Relaxed structures from a DFT study of these cases:
- MoCl5 adsorbed on a full inhibitor layer of (dimethylamino)trimethylsilane (bound by SiMe3(NMe2) + H* → SiC3H9* + C2H7N; 3.9 per nm²) on amorphous Ta2O5 with 4.7 OH per nm²
- the reaction O-[C3H9Si]* + MoCl5 → O-MoCl4* + [C3H9Si]Cl at a full inhibitor layer of (dimethylamino)trimethylsilane (bound by SiMe3(NMe2) + H* → SiC3H9* + C2H7N; 3.9 per nm²) on amorphous Ta2O5 with 4.7 OH per nm²
- the reaction MoCl5 → MoCl4* + Cl* at a full inhibitor layer of (dimethylamino)trimethylsilane (bound by SiMe3(NMe2) + H* → SiC3H9* + C2H7N; 3.9 per nm²) on amorphous Ta2O5 with 4.7 OH per nm²
- the reaction O-H* + MoCl5 → O-MoCl4* + HCl at a full inhibitor layer of (dimethylamino)trimethylsilane (bound by SiMe3(NMe2) + H* → SiC3H9* + C2H7N; 3.9 per nm²) on amorphous Ta2O5 with 4.7 OH per nm²
- MoCl5 adsorbed on a full inhibitor layer of (dimethylamino)trimethylsilane (bound by SiMe3(NMe2) + H* → SiC3H9* + C2H7N; 3.9 per nm²), less one molecule per cell, on amorphous Ta2O5 with 4.7 OH per nm²
- the reaction MoCl5 → MoCl4* + Cl* at a full inhibitor layer of (dimethylamino)trimethylsilane (bound by SiMe3(NMe2) + H* → SiC3H9* + C2H7N; 3.9 per nm²), less one molecule per cell, on amorphous Ta2O5 with 4.7 OH per nm²
- the reaction O-H* + MoCl5 → O-MoCl4* + HCl at a full inhibitor layer of (dimethylamino)trimethylsilane (bound by SiMe3(NMe2) + H* → SiC3H9* + C2H7N; 3.9 per nm²), less one molecule per cell, on amorphous Ta2O5 with 4.7 OH per nm²
- the reaction O-[C3H9Si]* + MoCl5 → O-MoCl4* + [C3H9Si]Cl at a full inhibitor layer of (dimethylamino)trimethylsilane (bound by SiMe3(NMe2) + H* → SiC3H9* + C2H7N; 3.9 per nm²), less one molecule per cell, on amorphous Ta2O5 with 4.7 OH per nm²

They can include metastable forms and reference structures, such as a clean host or a free molecule. Learned potentials proposed many of the starting structures, and made any amorphous part.

A slab (C12Cl5H44MoO66Si4Ta24, net moment 1 μB), relaxed in r2SCAN+rVV10 with the first 49 atoms held:
156
Lattice="11.1278 0 0 -0.443 11.4116 0 0 0 32.5" pbc="T T F"
H 3.724 9.519 6
H 2.882 7.387 6.176
O 2.842 9.295 6.318
O 2.924 6.495 6.567
H 0.595 9.244 6.573
H 1.854 0.684 7.546
O 0.745 9.534 7.479
H 6.773 5.905 7.679
O 9.882 7.999 7.74
O 7.698 6.181 7.752
O 4.599 10.291 7.785
O 2.536 0.328 8.125
O 4.84 5.154 8.054
Ta 2.679 9.712 8.248
Ta 3.183 6.081 8.387
O 7.596 0.341 8.471
O 9.711 10.951 8.577
H 5.228 4.593 8.747
O 1.61 5.16 8.701
O 10.525 2.332 8.774
O 10.202 5.142 8.752
Ta 9.133 6.652 8.841
O 3.209 7.957 8.753
Ta 5.841 0.005 9.033
O 1.934 2.64 8.963
Ta 10.502 9.309 9.037
O 4.866 1.625 9.154
Ta 9.224 1.087 9.33
Ta 0.371 3.85 9.551
O 7.918 2.576 9.663
O 1.227 9.525 9.707
Ta 3.028 1.444 9.814
O 8.508 8.423 9.819
O 3.427 10.754 9.916
O -0.254 7.551 10.129
O 3.652 5.793 10.381
O 8.093 5.995 10.474
O 5.946 4.169 10.618
O 5.814 10.594 10.649
Ta 7.89 4.029 10.814
O 9.86 3.814 10.904
O 9.649 0.663 11.041
O 5.704 8.032 10.97
O 10.435 9.963 11.014
O 1.763 1.004 11.234
O 3.557 2.826 11.165
O 1.224 3.877 11.188
Ta 7.494 7.897 11.373
O 2.809 8.551 11.393
Ta 4.322 4.608 11.548
Ta 0.812 8.415 11.558
Ta 4.374 9.517 11.615
Ta -0.199 11.404 12.198
O 1.256 6.775 12.446
O 7.716 9.406 12.457
O 3.762 11.223 12.496
O -0.06 2.028 12.561
O 7.996 3.496 12.587
Ta 1.933 2.734 12.71
O 10.224 8.096 12.741
O 1.003 9.987 12.716
O 2.906 4.625 12.936
O 5.357 5.519 12.89
Ta 10.017 3.583 12.997
O 9.926 5.432 12.975
O 7.677 6.831 13.005
O 4.805 9.032 13.37
O 3.557 2.317 13.684
O 9.71 11.091 13.666
O 1.624 0.883 13.757
O 0.76 3.93 13.807
Ta 3.478 0.403 14.062
Ta 1.753 5.822 14.071
Ta 9.648 6.994 14.083
O 6.706 11.315 14.146
Ta 8.218 10.147 14.163
Ta 6.458 5.969 14.331
O 2.941 7.26 14.435
O 9.418 3.234 14.796
O 0.133 6.595 14.95
O 8.638 8.467 14.951
O 2.926 10.129 15.018
O 8.305 5.711 15.162
Ta 4.027 8.582 15.19
O 6.261 4.316 15.288
O 5.575 7.215 15.284
O 4.889 0.819 15.409
O 2.384 5.002 15.683
H 0.124 11.183 15.705
Ta 6.601 0.353 15.931
Ta 7.998 3.828 15.908
H -0.178 9.454 15.884
O 5.617 9.734 16.031
H 1.741 2.02 16.053
O 7.372 2.052 16.148
O 8.143 10.87 16.105
C -0.169 10.408 16.416
H 3.392 2.103 16.692
H 10.906 4.022 16.7
H 5.937 9.288 16.825
C 2.351 2.379 16.889
O 3.551 8.267 17.012
Si 2.124 4.227 17.102
H 10.247 1.828 17.233
H 0.614 10.34 17.171
Si 9.365 10.827 17.272
C 0.338 4.485 17.519
H 7.407 7.101 17.522
H 2.638 10.987 17.503
H 0.053 5.535 17.553
O 8.341 4.281 17.67
H 0.684 7.844 17.739
H 1.964 1.845 17.768
H 5.894 6.257 17.868
C 9.956 1.113 18.007
H 3.513 5.945 18.134
H 9.082 8.528 18.12
H 4.337 4.394 18.172
Cl 6.443 0.174 18.317
C 3.37 4.88 18.323
C 6.839 6.588 18.304
H 0.035 4 18.448
H 9.032 1.46 18.471
Si 2.892 8.704 18.472
C 8.968 9.528 18.542
C 2.677 10.561 18.507
H 3.515 1.915 18.726
C 1.257 7.833 18.67
H 10.741 1.123 18.77
H 7.958 9.63 18.94
Si 7.834 5.179 19.004
H 1.391 6.794 18.975
H 1.771 10.851 19.048
H 3.543 10.987 19.012
H 6.609 7.317 19.083
H 9.93 6.478 19.328
H 3.078 4.743 19.367
H 0.662 8.328 19.442
H 9.664 9.613 19.382
O 4.051 2.041 19.533
H 6.112 3.466 19.457
H 4.966 8.834 19.81
C 9.313 5.81 19.93
C 4.031 8.273 19.881
H 4.262 7.209 19.955
C 6.84 4.019 20.054
H 9.944 4.997 20.293
H 7.485 3.285 20.54
Cl 1.337 2.438 20.631
H 6.296 4.553 20.837
H 8.967 6.376 20.8
H 3.55 8.578 20.816
Mo 3.498 1.752 21.232
Cl 5.572 1.004 21.883
Cl 2.117 11.31 22.116
Cl 3.674 3.53 22.591

A slab (C12Cl5H44MoO66Si4Ta24, net moment 1 μB), relaxed in r2SCAN+rVV10 with the first 49 atoms held:
156
Lattice="11.1278 0 0 -0.443 11.4116 0 0 0 32.5" pbc="T T F"
H 3.724 9.519 6
H 2.882 7.387 6.176
O 2.842 9.295 6.318
O 2.924 6.495 6.567
H 0.595 9.244 6.573
H 1.854 0.684 7.546
O 0.745 9.534 7.479
H 6.773 5.905 7.679
O 9.882 7.999 7.74
O 7.698 6.181 7.752
O 4.599 10.291 7.785
O 2.536 0.328 8.125
O 4.84 5.154 8.054
Ta 2.679 9.712 8.248
Ta 3.183 6.081 8.387
O 7.596 0.341 8.471
O 9.711 10.951 8.577
H 5.228 4.593 8.747
O 1.61 5.16 8.701
O 10.525 2.332 8.774
O 10.202 5.142 8.752
Ta 9.133 6.652 8.841
O 3.209 7.957 8.753
Ta 5.841 0.005 9.033
O 1.934 2.64 8.963
Ta 10.502 9.309 9.037
O 4.866 1.625 9.154
Ta 9.224 1.087 9.33
Ta 0.371 3.85 9.551
O 7.918 2.576 9.663
O 1.227 9.525 9.707
Ta 3.028 1.444 9.814
O 8.508 8.423 9.819
O 3.427 10.754 9.916
O -0.254 7.551 10.129
O 3.652 5.793 10.381
O 8.093 5.995 10.474
O 5.946 4.169 10.618
O 5.814 10.594 10.649
Ta 7.89 4.029 10.814
O 9.86 3.814 10.904
O 9.649 0.663 11.041
O 5.704 8.032 10.97
O 10.435 9.963 11.014
O 1.763 1.004 11.234
O 3.557 2.826 11.165
O 1.224 3.877 11.188
Ta 7.494 7.897 11.373
O 2.809 8.551 11.393
Ta 4.322 4.608 11.548
Ta 0.812 8.409 11.559
Ta 4.372 9.518 11.618
Ta -0.195 11.403 12.193
O 1.25 6.774 12.442
O 7.716 9.406 12.464
O 3.744 11.221 12.5
O -0.066 2.028 12.56
O 7.993 3.493 12.587
Ta 1.929 2.735 12.709
O 10.216 8.1 12.741
O 1.004 9.985 12.716
O 2.905 4.624 12.934
O 5.355 5.517 12.897
Ta 10.012 3.579 13.002
O 9.922 5.43 12.973
O 7.675 6.83 13.004
O 4.808 9.043 13.373
O 1.614 0.88 13.748
O 3.553 2.312 13.68
O 9.723 11.085 13.674
O 0.755 3.932 13.802
Ta 3.462 0.402 14.066
Ta 1.758 5.818 14.076
Ta 9.654 6.987 14.081
O 6.738 11.333 14.135
Ta 8.239 10.136 14.162
Ta 6.459 5.974 14.331
O 2.95 7.261 14.42
O 9.41 3.238 14.8
O 0.136 6.596 14.95
O 8.642 8.46 14.957
O 2.934 10.133 15.035
O 8.304 5.71 15.16
Ta 4.022 8.578 15.197
O 6.258 4.325 15.299
O 5.595 7.244 15.276
O 4.914 0.814 15.382
O 2.376 4.997 15.672
H 0.13 11.104 15.662
Ta 6.616 0.351 15.899
Ta 7.992 3.834 15.92
H -0.177 9.387 15.939
H 1.664 1.974 16.041
O 5.597 9.763 16.074
O 8.135 10.847 16.123
O 7.374 2.051 16.16
C -0.161 10.37 16.415
H 3.392 2.108 16.497
H 10.927 3.991 16.721
C 2.367 2.331 16.799
H 6.015 9.257 16.783
O 3.543 8.222 17.002
H 10.259 1.837 17.107
Si 2.155 4.16 17.077
H 0.63 10.345 17.166
Si 9.387 10.842 17.27
H 7.494 7.152 17.434
C 0.378 4.448 17.53
H 0.113 5.503 17.562
H 2.738 10.953 17.573
H 2.161 1.795 17.729
O 8.318 4.302 17.681
H 5.958 6.376 17.847
H 0.671 7.813 17.805
C 10.004 1.157 17.924
H 4.405 4.312 18.002
H 3.587 5.868 18.083
C 3.456 4.798 18.244
C 6.924 6.693 18.247
H 9.06 8.591 18.236
Cl 6.453 0.242 18.371
H 9.103 1.525 18.417
H 0.082 3.971 18.464
Si 2.912 8.629 18.486
H 10.826 1.199 18.645
C 9.006 9.614 18.611
C 2.697 10.481 18.555
C 1.287 7.75 18.706
Si 7.873 5.272 18.989
H 1.43 6.697 18.95
H 6.737 7.458 19.003
H 1.766 10.776 19.045
H 5.031 1.4 19.059
H 8.026 9.771 19.064
H 3.523 10.873 19.146
H 10.031 6.48 19.249
H 3.238 4.618 19.298
H 9.755 9.713 19.402
O 4.288 1.928 19.488
H 0.734 8.208 19.53
H 5.929 3.877 19.598
H 5.008 8.75 19.792
C 9.385 5.868 19.878
H 4.331 7.111 19.902
C 4.083 8.172 19.86
C 6.835 4.217 20.101
H 9.981 5.042 20.272
H 7.386 3.336 20.441
Cl 1.529 2.458 20.583
H 9.069 6.484 20.726
H 3.611 8.444 20.81
H 6.528 4.775 20.989
Mo 3.676 1.752 21.167
Cl 5.729 0.97 21.9
Cl 2.299 11.307 22.072
Cl 3.887 3.579 22.466

A slab (C12H44O66Si4Ta24), relaxed in r2SCAN+rVV10 with the first 49 atoms held:
150
Lattice="11.1278 0 0 -0.443 11.4116 0 0 0 27.5" pbc="T T F"
H 3.724 9.519 6
H 2.882 7.387 6.176
O 2.842 9.295 6.318
O 2.924 6.495 6.567
H 0.595 9.244 6.573
H 1.854 0.684 7.546
O 0.745 9.534 7.479
H 6.773 5.905 7.679
O 9.882 7.999 7.74
O 7.698 6.181 7.752
O 4.599 10.291 7.785
O 2.536 0.328 8.125
O 4.84 5.154 8.054
Ta 2.679 9.712 8.248
Ta 3.183 6.081 8.387
O 7.596 0.341 8.471
O 9.711 10.951 8.577
H 5.228 4.593 8.747
O 1.61 5.16 8.701
O 10.525 2.332 8.774
O 10.202 5.142 8.752
Ta 9.133 6.652 8.841
O 3.209 7.957 8.753
Ta 5.841 0.005 9.033
O 1.934 2.64 8.963
Ta 10.502 9.309 9.037
O 4.866 1.625 9.154
Ta 9.224 1.087 9.33
Ta 0.371 3.85 9.551
O 7.918 2.576 9.663
O 1.227 9.525 9.707
Ta 3.028 1.444 9.814
O 8.508 8.423 9.819
O 3.427 10.754 9.916
O -0.254 7.551 10.129
O 3.652 5.793 10.381
O 8.093 5.995 10.474
O 5.946 4.169 10.618
O 5.814 10.594 10.649
Ta 7.89 4.029 10.814
O 9.86 3.814 10.904
O 9.649 0.663 11.041
O 5.704 8.032 10.97
O 10.435 9.963 11.014
O 1.763 1.004 11.234
O 3.557 2.826 11.165
O 1.224 3.877 11.188
Ta 7.494 7.897 11.373
O 2.809 8.551 11.393
Ta 4.318 4.606 11.548
Ta 0.812 8.415 11.559
Ta 4.374 9.519 11.614
Ta -0.197 11.403 12.199
O 1.255 6.779 12.455
O 7.726 9.405 12.45
O 3.763 11.216 12.503
O -0.061 2.03 12.56
O 7.996 3.497 12.589
Ta 1.932 2.732 12.711
O 10.222 8.094 12.742
O 1.003 9.983 12.717
O 2.904 4.629 12.941
O 5.358 5.518 12.886
Ta 10.016 3.583 12.995
O 9.924 5.429 12.988
O 7.679 6.83 13.008
O 4.813 9.026 13.371
O 3.558 2.317 13.674
O 9.72 11.096 13.67
O 1.626 0.881 13.752
O 0.756 3.929 13.811
Ta 3.484 0.405 14.07
Ta 1.745 5.821 14.079
Ta 9.642 7.002 14.089
O 6.72 11.309 14.146
Ta 8.22 10.156 14.157
Ta 6.462 5.96 14.323
O 2.941 7.254 14.447
O 9.405 3.212 14.798
O 0.125 6.6 14.959
O 8.64 8.474 14.961
O 2.927 10.119 15.015
O 8.302 5.704 15.169
Ta 4.035 8.58 15.179
O 6.265 4.294 15.27
O 5.58 7.205 15.277
O 4.891 0.824 15.398
O 2.358 5.01 15.703
H 0.128 11.145 15.763
Ta 7.994 3.816 15.904
Ta 6.598 0.349 15.959
H 1.543 2.015 16.021
H -0.162 9.425 16.022
O 5.62 9.737 16.037
O 8.17 10.901 16.095
O 7.358 2.058 16.245
H 3.271 2.052 16.48
C -0.167 10.404 16.507
C 2.26 2.328 16.785
H 10.879 4.119 16.89
H 5.885 9.334 16.873
O 3.594 8.262 17.018
Si 2.144 4.161 17.086
H 10.247 1.847 17.304
H 0.603 10.385 17.279
Si 9.339 10.838 17.294
H 7.376 7.084 17.448
H 2.577 11.021 17.479
H 2.027 1.781 17.703
O 8.358 4.293 17.669
C 0.416 4.52 17.66
H 0.208 5.586 17.738
H 5.861 6.268 17.834
H 0.74 7.955 17.838
O 6.484 0.049 17.897
H 4.447 4.329 17.862
C 9.934 1.12 18.058
H 8.911 8.565 18.143
C 3.49 4.668 18.27
C 6.816 6.596 18.25
H 3.54 5.754 18.36
H 6.781 0.756 18.476
H 9.012 1.488 18.512
Si 2.997 8.783 18.469
C 2.871 10.643 18.457
H 0.156 4.034 18.602
C 8.854 9.57 18.565
C 1.345 7.958 18.748
H 3.842 11.082 18.692
H 10.708 1.107 18.832
H 7.837 9.736 18.927
Si 7.813 5.202 18.965
H 6.605 7.346 19.014
H 1.48 6.921 19.064
H 2.144 10.996 19.194
H 3.372 4.235 19.266
H 9.889 6.517 19.337
H 6.026 3.549 19.438
H 9.533 9.607 19.421
H 0.78 8.471 19.531
H 5.097 8.847 19.784
C 9.254 5.86 19.934
H 4.337 7.251 19.944
C 4.143 8.322 19.872
C 6.809 4.04 20.02
H 9.879 5.059 20.334
H 7.449 3.27 20.456
H 6.321 4.571 20.841
H 8.876 6.444 20.779
H 3.684 8.643 20.813

A slab (C12Cl4H43MoO66Si4Ta24, net moment 1 μB), relaxed in r2SCAN+rVV10 with the first 49 atoms held:
154
Lattice="11.1278 0 0 -0.443 11.4116 0 0 0 32.5" pbc="T T F"
H 3.724 9.519 6
H 2.882 7.387 6.176
O 2.842 9.295 6.318
O 2.924 6.495 6.567
H 0.595 9.244 6.573
H 1.854 0.684 7.546
O 0.745 9.534 7.479
H 6.773 5.905 7.679
O 9.882 7.999 7.74
O 7.698 6.181 7.752
O 4.599 10.291 7.785
O 2.536 0.328 8.125
O 4.84 5.154 8.054
Ta 2.679 9.712 8.248
Ta 3.183 6.081 8.387
O 7.596 0.341 8.471
O 9.711 10.951 8.577
H 5.228 4.593 8.747
O 1.61 5.16 8.701
O 10.525 2.332 8.774
O 10.202 5.142 8.752
Ta 9.133 6.652 8.841
O 3.209 7.957 8.753
Ta 5.841 0.005 9.033
O 1.934 2.64 8.963
Ta 10.502 9.309 9.037
O 4.866 1.625 9.154
Ta 9.224 1.087 9.33
Ta 0.371 3.85 9.551
O 7.918 2.576 9.663
O 1.227 9.525 9.707
Ta 3.028 1.444 9.814
O 8.508 8.423 9.819
O 3.427 10.754 9.916
O -0.254 7.551 10.129
O 3.652 5.793 10.381
O 8.093 5.995 10.474
O 5.946 4.169 10.618
O 5.814 10.594 10.649
Ta 7.89 4.029 10.814
O 9.86 3.814 10.904
O 9.649 0.663 11.041
O 5.704 8.032 10.97
O 10.435 9.963 11.014
O 1.763 1.004 11.234
O 3.557 2.826 11.165
O 1.224 3.877 11.188
Ta 7.494 7.897 11.373
O 2.809 8.551 11.393
Ta 4.318 4.602 11.552
Ta 0.813 8.417 11.565
Ta 4.371 9.521 11.614
Ta 0.258 0.011 12.167
O 7.752 9.413 12.432
O 11.025 2.041 12.541
O 1.272 6.805 12.479
O 3.715 11.224 12.458
O 7.978 3.501 12.588
Ta 1.884 2.771 12.728
O 1.034 10.012 12.695
O 10.23 8.099 12.772
O 5.37 5.492 12.909
Ta 9.994 3.577 13.027
O 2.899 4.657 12.951
O 9.917 5.43 12.965
O 7.675 6.842 13.013
O 4.823 9.084 13.377
O 1.547 0.903 13.749
O 3.489 2.315 13.656
O 9.798 11.051 13.693
O 0.727 3.949 13.824
O 6.8 11.373 13.898
Ta 3.392 0.38 14.013
Ta 1.843 5.902 14.115
Ta 9.671 6.955 14.099
Ta 8.31 10.105 14.119
Ta 6.482 5.966 14.339
O 3.005 7.322 14.502
O 9.327 3.137 14.797
O 0.158 6.597 14.962
O 8.682 8.465 14.97
O 8.3 5.644 15.15
O 2.933 10.161 15.052
O 4.874 0.919 15.197
O 6.22 4.293 15.3
O 5.668 7.299 15.253
Ta 4.151 8.686 15.269
Ta 6.564 0.29 15.58
O 2.39 5.004 15.714
H 0.101 11.125 15.841
Ta 7.902 3.697 15.928
H 1.467 2.025 16.003
O 8.107 10.927 16.003
H -0.203 9.413 16.149
O 5.505 10.003 16.076
O 7.243 1.954 16.346
H 3.194 2.01 16.461
C -0.243 10.41 16.591
C 2.191 2.312 16.77
H 10.853 4.318 16.877
O 3.613 8.249 17.05
Si 2.132 4.149 17.087
H 10.158 1.894 17.237
Si 9.224 10.889 17.27
H 7.307 7.044 17.368
H 0.472 10.427 17.417
H 1.935 1.775 17.688
O 8.317 4.249 17.651
C 0.427 4.582 17.671
H 2.459 11.103 17.666
H 5.816 6.21 17.795
H 4.437 4.262 17.901
H 0.317 5.651 17.85
C 9.808 1.184 17.992
H 0.785 8.109 17.968
H 8.627 8.657 18.116
H 4.145 10.965 18.066
C 6.772 6.558 18.188
C 3.474 4.593 18.3
H 8.872 1.556 18.412
H 3.53 5.675 18.438
C 3.14 10.689 18.408
Si 3.103 8.815 18.508
C 8.601 9.669 18.523
H 0.129 4.041 18.571
H 10.552 1.171 18.795
H 7.568 9.889 18.808
Si 7.797 5.207 18.931
H 6.561 7.326 18.932
C 1.402 8.142 18.868
H 9.845 6.587 19.208
H 3.33 4.125 19.277
H 1.477 7.126 19.261
H 9.21 9.692 19.43
H 2.906 11.143 19.379
H 6.064 3.534 19.518
H 5.197 0.3 19.593
H 0.884 8.746 19.618
C 9.248 5.928 19.839
H 5.234 8.785 19.779
O 6.091 0.48 19.946
C 4.25 8.326 19.892
H 4.388 7.246 19.96
C 6.841 4.079 20.059
H 9.906 5.161 20.251
H 7.514 3.351 20.518
H 8.868 6.526 20.673
H 3.831 8.671 20.842
H 6.358 4.642 20.862
Cl 8.647 0.723 21.368
Mo 6.403 0.36 21.75
Cl 4.124 0.003 22.071
Cl 6.411 9.783 22.684
Cl 6.324 2.085 23.182

A slab (C12Cl5H44MoO66Si4Ta24, net moment 1 μB), relaxed in r2SCAN+rVV10 with the first 49 atoms held:
156
Lattice="11.1278 0 0 -0.443 11.4116 0 0 0 32.5" pbc="T T F"
H 3.724 9.519 6
H 2.882 7.387 6.176
O 2.842 9.295 6.318
O 2.924 6.495 6.567
H 0.595 9.244 6.573
H 1.854 0.684 7.546
O 0.745 9.534 7.479
H 6.773 5.905 7.679
O 9.882 7.999 7.74
O 7.698 6.181 7.752
O 4.599 10.291 7.785
O 2.536 0.328 8.125
O 4.84 5.154 8.054
Ta 2.679 9.712 8.248
Ta 3.183 6.081 8.387
O 7.596 0.341 8.471
O 9.711 10.951 8.577
H 5.228 4.593 8.747
O 1.61 5.16 8.701
O 10.525 2.332 8.774
O 10.202 5.142 8.752
Ta 9.133 6.652 8.841
O 3.209 7.957 8.753
Ta 5.841 0.005 9.033
O 1.934 2.64 8.963
Ta 10.502 9.309 9.037
O 4.866 1.625 9.154
Ta 9.224 1.087 9.33
Ta 0.371 3.85 9.551
O 7.918 2.576 9.663
O 1.227 9.525 9.707
Ta 3.028 1.444 9.814
O 8.508 8.423 9.819
O 3.427 10.754 9.916
O -0.254 7.551 10.129
O 3.652 5.793 10.381
O 8.093 5.995 10.474
O 5.946 4.169 10.618
O 5.814 10.594 10.649
Ta 7.89 4.029 10.814
O 9.86 3.814 10.904
O 9.649 0.663 11.041
O 5.704 8.032 10.97
O 10.435 9.963 11.014
O 1.763 1.004 11.234
O 3.557 2.826 11.165
O 1.224 3.877 11.188
Ta 7.494 7.897 11.373
O 2.809 8.551 11.393
Ta 4.314 4.596 11.551
Ta 0.814 8.426 11.556
Ta 4.368 9.532 11.58
Ta -0.201 11.405 12.198
O 1.262 6.802 12.456
O 7.697 9.394 12.454
O 3.797 11.248 12.476
O -0.065 2.03 12.605
O 7.992 3.477 12.582
Ta 1.922 2.761 12.73
O 10.22 8.087 12.739
O 1.002 9.991 12.716
O 2.887 4.671 12.924
O 5.384 5.419 12.938
Ta 9.99 3.586 13.016
O 9.876 5.423 13.009
O 7.665 6.813 13.04
O 4.84 9.027 13.312
O 9.699 11.042 13.626
O 3.583 2.389 13.669
O 1.682 0.906 13.765
O 0.748 3.96 13.816
Ta 3.559 0.477 14.048
O 7.3 0.101 14.091
Ta 1.76 5.867 14.089
Ta 9.636 7.021 14.097
Ta 8.175 10.158 14.169
Ta 6.489 5.905 14.354
O 2.91 7.366 14.49
O 9.351 3.283 14.836
O 0.123 6.586 14.954
O 8.637 8.455 14.959
H 0.246 10.15 15.037
O 3.04 10.196 14.975
Ta 4.12 8.633 15.124
O 6.342 4.22 15.329
O 8.313 5.719 15.315
O 5.542 7.112 15.285
O 5.004 0.891 15.353
O 6.017 9.671 15.605
O 2.434 5.087 15.671
Ta 6.693 0.394 15.918
H -0.011 1.683 15.948
Ta 8.035 3.849 16.05
C 0.027 9.957 16.084
O 8.345 10.917 16.077
H -0.156 8.888 16.208
O 7.484 2.053 16.34
H 2.25 2.203 16.369
H 6.316 9.223 16.411
H 3.959 2.591 16.645
H 0.946 10.18 16.635
C 10.808 1.342 16.939
Si 9.82 10.98 16.885
C 2.952 2.696 17.049
O 3.837 8.589 17.007
Si 2.537 4.493 17.199
H 10.017 1.998 17.303
H 3.03 11.361 17.346
H 8.017 7.587 17.438
H 0.144 4.043 17.517
H 0.526 1.45 17.621
H 4.859 5.093 17.675
H 0.494 5.766 17.719
O 5.942 11.157 17.712
C 0.85 4.759 17.948
H 3.801 6.478 17.923
H 2.915 2.182 18.009
O 8.247 4.098 18.007
H 6.34 7.578 18.014
H 0.997 8.098 18.019
C 3.894 5.406 18.083
H 7.289 9.076 18.071
C 7.336 7.992 18.191
C 2.812 10.96 18.336
H 6.284 0.442 18.38
Si 3.218 9.141 18.447
H 9.893 9.135 18.448
C 9.692 10.198 18.575
H 1.76 11.157 18.554
C 1.689 8.164 18.861
Cl 5.74 2.715 18.965
H 0.842 4.624 19.03
H 3.852 0.119 19.05
H 8.734 10.317 19.072
H 3.91 5.199 19.155
H 1.921 7.151 19.193
H 10.465 10.604 19.235
H 10.136 6.59 19.323
Cl 8.606 1.284 19.468
H 5.352 9.462 19.618
Mo 7.883 3.397 19.7
H 1.171 8.669 19.68
C 4.452 8.877 19.806
Si 7.908 7.57 19.913
H 4.72 7.825 19.919
C 9.691 7.154 20.141
Cl 6.808 5.753 20.292
H 10.245 8.085 20.264
Cl 9.919 3.932 20.631
H 4.022 9.218 20.753
H 7.558 9.742 21.019
H 9.81 6.575 21.057
C 7.397 8.698 21.299
H 6.353 8.591 21.586
Cl 7.054 3.06 21.835
H 8.023 8.49 22.169

A slab (C9Cl4H35MoO66Si3Ta24, net moment 1 μB), relaxed in r2SCAN+rVV10 with the first 49 atoms held:
142
Lattice="11.1278 0 0 -0.443 11.4116 0 0 0 32.5" pbc="T T F"
H 3.724 9.519 6
H 2.882 7.387 6.176
O 2.842 9.295 6.318
O 2.924 6.495 6.567
H 0.595 9.244 6.573
H 1.854 0.684 7.546
O 0.745 9.534 7.479
H 6.773 5.905 7.679
O 9.882 7.999 7.74
O 7.698 6.181 7.752
O 4.599 10.291 7.785
O 2.536 0.328 8.125
O 4.84 5.154 8.054
Ta 2.679 9.712 8.248
Ta 3.183 6.081 8.387
O 7.596 0.341 8.471
O 9.711 10.951 8.577
H 5.228 4.593 8.747
O 1.61 5.16 8.701
O 10.525 2.332 8.774
O 10.202 5.142 8.752
Ta 9.133 6.652 8.841
O 3.209 7.957 8.753
Ta 5.841 0.005 9.033
O 1.934 2.64 8.963
Ta 10.502 9.309 9.037
O 4.866 1.625 9.154
Ta 9.224 1.087 9.33
Ta 0.371 3.85 9.551
O 7.918 2.576 9.663
O 1.227 9.525 9.707
Ta 3.028 1.444 9.814
O 8.508 8.423 9.819
O 3.427 10.754 9.916
O -0.254 7.551 10.129
O 3.652 5.793 10.381
O 8.093 5.995 10.474
O 5.946 4.169 10.618
O 5.814 10.594 10.649
Ta 7.89 4.029 10.814
O 9.86 3.814 10.904
O 9.649 0.663 11.041
O 5.704 8.032 10.97
O 10.435 9.963 11.014
O 1.763 1.004 11.234
O 3.557 2.826 11.165
O 1.224 3.877 11.188
Ta 7.494 7.897 11.373
O 2.809 8.551 11.393
Ta 4.316 4.608 11.551
Ta 0.817 8.409 11.561
Ta 4.375 9.521 11.616
Ta -0.188 11.397 12.2
O 1.246 6.772 12.446
O 7.732 9.399 12.45
O 3.775 11.228 12.496
O -0.056 2.021 12.565
O 8.004 3.479 12.575
Ta 1.94 2.73 12.717
O 1.01 9.981 12.716
O 10.229 8.098 12.761
O 2.898 4.633 12.932
O 5.354 5.528 12.89
Ta 10.03 3.587 12.959
O 9.891 5.43 13.008
O 7.675 6.828 13.024
O 4.824 9.026 13.363
O 3.571 2.341 13.678
O 9.745 11.088 13.682
O 1.651 0.89 13.756
O 0.743 3.932 13.802
Ta 3.515 0.424 14.07
Ta 1.746 5.822 14.087
Ta 9.644 7.014 14.106
O 6.773 11.353 14.142
Ta 8.232 10.161 14.16
Ta 6.467 5.96 14.321
O 2.929 7.272 14.43
O 9.363 3.198 14.77
O 0.126 6.586 14.963
O 8.616 8.463 14.954
O 2.939 10.143 15.001
O 6.314 4.205 15.153
O 8.295 5.7 15.236
Ta 4.026 8.588 15.178
O 5.549 7.154 15.301
O 4.945 0.833 15.372
O 2.381 5.001 15.676
H 0.064 10.277 15.663
Ta 7.999 3.797 15.875
Ta 6.633 0.345 15.976
O 5.658 9.721 15.973
O 8.186 10.87 16.107
H 1.711 2.063 16.198
O 7.395 2.069 16.33
H 3.469 2.102 16.512
H 10.729 8.839 16.591
C -0.257 9.921 16.645
H 5.94 9.322 16.806
H 10.474 1.704 16.853
C 2.49 2.397 16.89
O 3.56 8.322 16.994
Si 2.426 4.241 17.134
H 0.571 10.1 17.335
Si 9.364 10.786 17.313
H 0.027 4.081 17.537
H 4.838 4.39 17.503
H 2.553 10.967 17.531
C 10.201 1.141 17.75
H 2.336 1.882 17.842
O 8.333 4.31 17.762
H 0.579 5.729 17.843
O 6.451 0.006 17.866
C 0.829 4.678 17.983
C 3.966 4.803 18.02
H 4.053 5.891 18.006
H 9.337 1.618 18.218
H 6.689 0.697 18.501
H 11.036 1.204 18.453
H 8.284 8.89 18.476
C 2.855 10.657 18.533
Si 3.305 8.844 18.556
H 1.01 7.927 18.695
C 8.71 9.85 18.777
H 3.709 11.275 18.815
H 0.836 4.471 19.055
H 4.003 4.46 19.057
H 5.66 9.291 19.163
H 2.029 10.873 19.216
H 5.284 7.564 19.32
C 1.92 7.844 19.293
H 7.946 10.405 19.322
H 2.17 6.785 19.376
Mo 8.256 4.453 19.541
C 4.9 8.572 19.479
H 9.529 9.629 19.467
Cl 9.476 6.404 19.65
Cl 6.918 2.517 19.756
H 1.689 8.209 20.298
Cl 6.578 5.534 20.586
H 4.759 8.706 20.555
Cl 9.81 3.42 20.801
